Relaxed structures from a DFT study of SiH3(NiPr2) adsorbed on TiN(111), with a full layer of O in the places of the next N

They can include metastable forms and reference structures, such as a clean host or a free molecule. Learned potentials proposed many of the starting structures, and made any amorphous part.

A slab (C6H17N37O24SiTi48), relaxed in vdW-DF2 with the first 48 atoms held:
133
Lattice="10.6041 0 0 -5.3021 9.1834 0 0 0 30.744" pbc="T T F"
O 1.768 0 5.124
O 7.069 0 5.124
O -0.883 1.531 5.124
O 4.418 1.531 5.124
O 1.768 3.061 5.124
O 7.069 3.061 5.124
O -0.883 4.592 5.124
O 4.418 4.592 5.124
O -3.535 6.122 5.124
O 1.768 6.122 5.124
O -0.883 7.653 5.124
O 4.418 7.653 5.124
Ti 3.534 0 6.098
Ti 8.837 0 6.098
Ti 0.883 1.531 6.098
Ti 6.186 1.531 6.098
Ti -1.768 3.061 6.098
Ti 3.534 3.061 6.098
Ti 0.883 4.592 6.098
Ti 6.186 4.592 6.098
Ti -1.768 6.122 6.098
Ti 3.534 6.122 6.098
Ti -4.418 7.653 6.098
Ti 0.883 7.653 6.098
N 0 0 7.348
N 5.302 0 7.348
N 2.651 1.531 7.348
N 7.953 1.531 7.348
N 0 3.061 7.348
N 5.302 3.061 7.348
N -2.651 4.592 7.348
N 2.651 4.592 7.348
N 0 6.122 7.348
N 5.302 6.122 7.348
N -2.651 7.653 7.348
N 2.651 7.653 7.348
Ti 1.768 0 8.597
Ti 7.069 0 8.597
Ti -0.883 1.531 8.597
Ti 4.418 1.531 8.597
Ti 1.768 3.061 8.597
Ti 7.069 3.061 8.597
Ti -0.883 4.592 8.597
Ti 4.418 4.592 8.597
Ti -3.535 6.122 8.597
Ti 1.768 6.122 8.597
Ti -0.883 7.653 8.597
Ti 4.418 7.653 8.597
N 3.538 -0.001 9.849
N 0.892 1.531 9.849
N -1.768 3.062 9.846
N 3.538 3.064 9.848
N 0.885 4.591 9.849
N 6.182 4.6 9.849
N 0.88 7.645 9.849
N -4.418 7.655 9.849
N 3.534 9.182 9.848
N 6.188 1.531 9.852
N -1.77 6.125 9.852
N 3.532 6.123 9.854
Ti 10.598 0.008 11.097
Ti 2.673 1.532 11.107
Ti 7.964 1.532 11.086
Ti -0.005 3.055 11.091
Ti 5.312 3.069 11.094
Ti 2.646 4.584 11.092
Ti 7.944 4.584 11.095
Ti -0.004 6.108 11.108
Ti 5.297 6.138 11.107
Ti -2.654 7.659 11.092
Ti 2.639 7.664 11.105
Ti 0.013 9.174 11.098
N 4.407 1.531 12.348
N -0.877 4.601 12.344
N 7.072 0.001 12.361
N 9.711 1.531 12.354
N 1.767 3.068 12.357
N 7.069 3.061 12.355
N 4.416 4.587 12.363
N -3.532 6.119 12.361
N 1.771 6.126 12.365
N 4.423 7.644 12.351
N -0.881 7.659 12.365
N -3.532 9.174 12.356
Ti 6.105 1.529 13.516
Ti -1.72 3.138 13.523
Ti 3.577 9.11 13.544
Ti 0.886 1.537 13.573
Ti 0.895 4.596 13.632
Ti -1.771 6.138 13.621
Ti 3.532 6.124 13.634
Ti -4.41 7.664 13.645
Ti 3.532 0.002 13.655
Ti 3.539 3.075 13.662
Ti 6.195 4.601 13.655
Ti 0.883 7.654 13.667
O -0.002 0.003 14.587
O 5.311 0.003 14.599
O 2.655 1.534 14.583
O -0.012 3.049 14.629
O 5.307 3.061 14.586
O 2.648 4.581 14.601
O 7.949 4.575 14.595
O -0.002 6.116 14.593
O 5.306 6.119 14.588
O -2.653 7.655 14.601
O 2.645 7.66 14.6
O 7.973 1.544 14.83
H -0.626 2.538 16.365
Si 7.783 1.647 16.461
H 10.2 0.21 16.739
H 1.541 1.836 16.718
H 6.867 2.72 16.846
H -0.204 4.755 16.915
H -1.967 4.812 16.953
H 7.482 0.349 17.076
N -1.126 2.141 17.192
H 1.829 0.347 17.595
C -0.247 0.892 17.575
C 1.243 1.269 17.599
C -1.075 4.648 17.562
C -1.107 3.282 18.262
H -1.031 5.432 18.322
H 1.511 1.833 18.497
H -0.165 3.137 18.79
C 9.912 0.219 18.88
H 7.402 3.531 18.854
H 3.553 9.136 18.878
H 5.18 8.477 18.984
C 8.343 3.182 19.279
H 8.2 2.173 19.665
H -0.48 0.837 19.755
H -2.022 3.829 20.126
